Relaxed crystal structures

Sb2SiO5 (Cmc21), relaxed in r2SCAN+rVV10:
{"group": "Cmc2_1", "cell": {"a": 16.085, "b": 5.006, "c": 5.293}, "sites": [["Sb", "8b", 0.1609, 0.2046, 0.25], ["Si", "4a", 0, 0.3079, 0.6747], ["O", "8b", 0.0837, 0.1309, 0.6422], ["O", "8b", 0.2762, 0.43, 0.4411], ["O", "4a", 0, 0.4672, 0.9459]]}

TiSb2O5 (C2/c), relaxed in r2SCAN+rVV10:
{"group": "C2/c", "cell": {"a": 18.067, "b": 4.467, "c": 5.651, "beta": 95.97}, "sites": [["Sb", "8f", 0.1619, 0.2579, 0.1408], ["Ti", "4e", 0, 0.6214, 0.25], ["O", "4e", 0, 0.9925, 0.25], ["O", "8f", 0.0729, 0.5102, 0.0211], ["O", "8f", 0.2077, 0.4273, 0.8606]]}

SbOF (P21/c), relaxed in vdW-DF-cx:
{"group": "P2_1/c", "cell": {"a": 7.375, "b": 4.821, "c": 5.658, "beta": 103.08}, "sites": [["Sb", "4e", 0.7882, 0.0411, 0.7704], ["O", "4e", 0.9249, 0.1847, 0.1049], ["F", "4e", 0.6199, 0.3674, 0.8144]]}

Sb2O2ClF (Pc), relaxed in r2SCAN+rVV10:
{"group": "Pc", "cell": {"a": 7.579, "b": 4.74, "c": 7.193, "beta": 112.43}, "sites": [["Sb", "2a", 0.815, -0.175, 0.779], ["Sb", "2a", 0.1991, 1.0854, 0.1565], ["O", "2a", 0.9011, 0.1019, 0.0318], ["O", "2a", 0.1039, 0.8302, 0.8927], ["Cl", "2a", 0.577, 0.2078, 0.5973], ["F", "2a", 0.2138, 0.7083, 0.2754]]}

Sb2O2ClF (Pc), relaxed in r2SCAN+rVV10:
{"group": "Pc", "cell": {"a": 7.97, "b": 5.083, "c": 5.646, "beta": 103.43}, "sites": [["Sb", "2a", 0.815, 0.8026, 0.779], ["Sb", "2a", 0.1945, 0.6916, 0.25], ["O", "2a", 0.9461, 0.9729, 0.091], ["O", "2a", 0.0613, 0.5567, 0.9163], ["Cl", "2a", 0.6108, 0.1986, 0.7282], ["F", "2a", 0.3357, 0.3752, 0.2092]]}

Sb4O4BrF3 (Pc), relaxed in r2SCAN+rVV10:
{"group": "Pc", "cell": {"a": 15.798, "b": 4.96, "c": 5.649, "beta": 106.09}, "sites": [["Sb", "2a", 0.904, 0.7975, 0.779], ["Sb", "2a", 0.1006, 0.7021, 0.2711], ["Sb", "2a", 0.3573, 0.7982, 0.7112], ["Sb", "2a", 0.5554, 0.6965, 0.2028], ["O", "2a", 0.9707, 0.9662, 0.1037], ["O", "2a", 0.0354, 0.5577, 0.9318], ["O", "2a", 0.4201, 0.9376, 0.0511], ["O", "2a", 0.4901, 0.5614, 0.8607], ["Br", "2a", 0.7863, 0.2092, 0.7071], ["F", "2a", 0.1791, 0.3901, 0.251], ["F", "2a", 0.2755, 0.1065, 0.7291], ["F", "2a", 0.6305, 0.3787, 0.1737]]}

Sb4O4BrF3 (Pm), relaxed in r2SCAN+rVV10:
{"group": "Pm", "cell": {"a": 5.744, "b": 4.092, "c": 10.802, "beta": 119.23}, "sites": [["Sb", "1a", 0.244, 0, 0.053], ["Sb", "1b", 0.7214, 0.5, 0.9023], ["Sb", "1a", 0.2978, 0, 0.5115], ["Sb", "1b", 0.7662, 0.5, 0.3677], ["O", "1a", 0.845, 0, 0.9706], ["O", "1b", 0.1183, 0.5, 0.0213], ["O", "1a", 0.8977, 0, 0.422], ["O", "1b", 0.1657, 0.5, 0.462], ["Br", "1a", 0.1658, 0, 0.792], ["F", "1b", 0.647, 0.5, 0.0599], ["F", "1a", 0.2996, 0, 0.3297], ["F", "1b", 0.7211, 0.5, 0.535]]}

Sb4O4BrF3 (P-1), relaxed in r2SCAN+rVV10:
{"group": "P-1", "cell": {"a": 16.257, "b": 4.805, "c": 5.675, "alpha": 91.05, "beta": 104.61, "gamma": 90.99}, "sites": [["Sb", "2i", 0.1877, 1.0055, 0.81], ["Sb", "2i", 0.1766, 0.4191, 0.3181], ["Sb", "2i", 0.3751, 0.9518, 0.2947], ["Sb", "2i", 0.3752, 0.535, 0.7796], ["O", "2i", 0.2424, 0.1829, 0.1393], ["O", "2i", 0.246, 0.2865, 0.6482], ["O", "2i", 0.3164, 0.8042, 0.9547], ["O", "2i", 0.3125, 0.6806, 0.4534], ["Br", "2i", 0.0598, 0.3618, 0.792], ["F", "2i", 0.1119, 0.0699, 0.3366], ["F", "2i", 0.4526, 0.6402, 0.2691], ["F", "2i", 0.4536, 0.8594, 0.7585]]}

Sb4O4BrF3 (P21/m), relaxed in r2SCAN+rVV10:
{"group": "P2_1/m", "cell": {"a": 10.682, "b": 4.089, "c": 11.082, "beta": 114.32}, "sites": [["Sb", "2e", 0.0266, 0.25, 0.3544], ["Sb", "2e", 0.0968, 0.25, 0.908], ["Sb", "2e", 0.5301, 0.25, 0.1536], ["Sb", "2e", 0.6307, 0.25, 0.716], ["O", "2e", 0.3859, 0.25, 0.2254], ["O", "2e", 0.5067, 0.25, 0.8119], ["O", "2e", 0.9074, 0.25, 0.1594], ["O", "2e", 0.9928, 0.25, 0.7097], ["Br", "2e", 0.7275, 0.25, 0.392], ["F", "2e", 0.1954, 0.25, 0.3243], ["F", "2e", 0.2855, 0.25, 0.9175], ["F", "2e", 0.8018, 0.25, 0.8751]]}
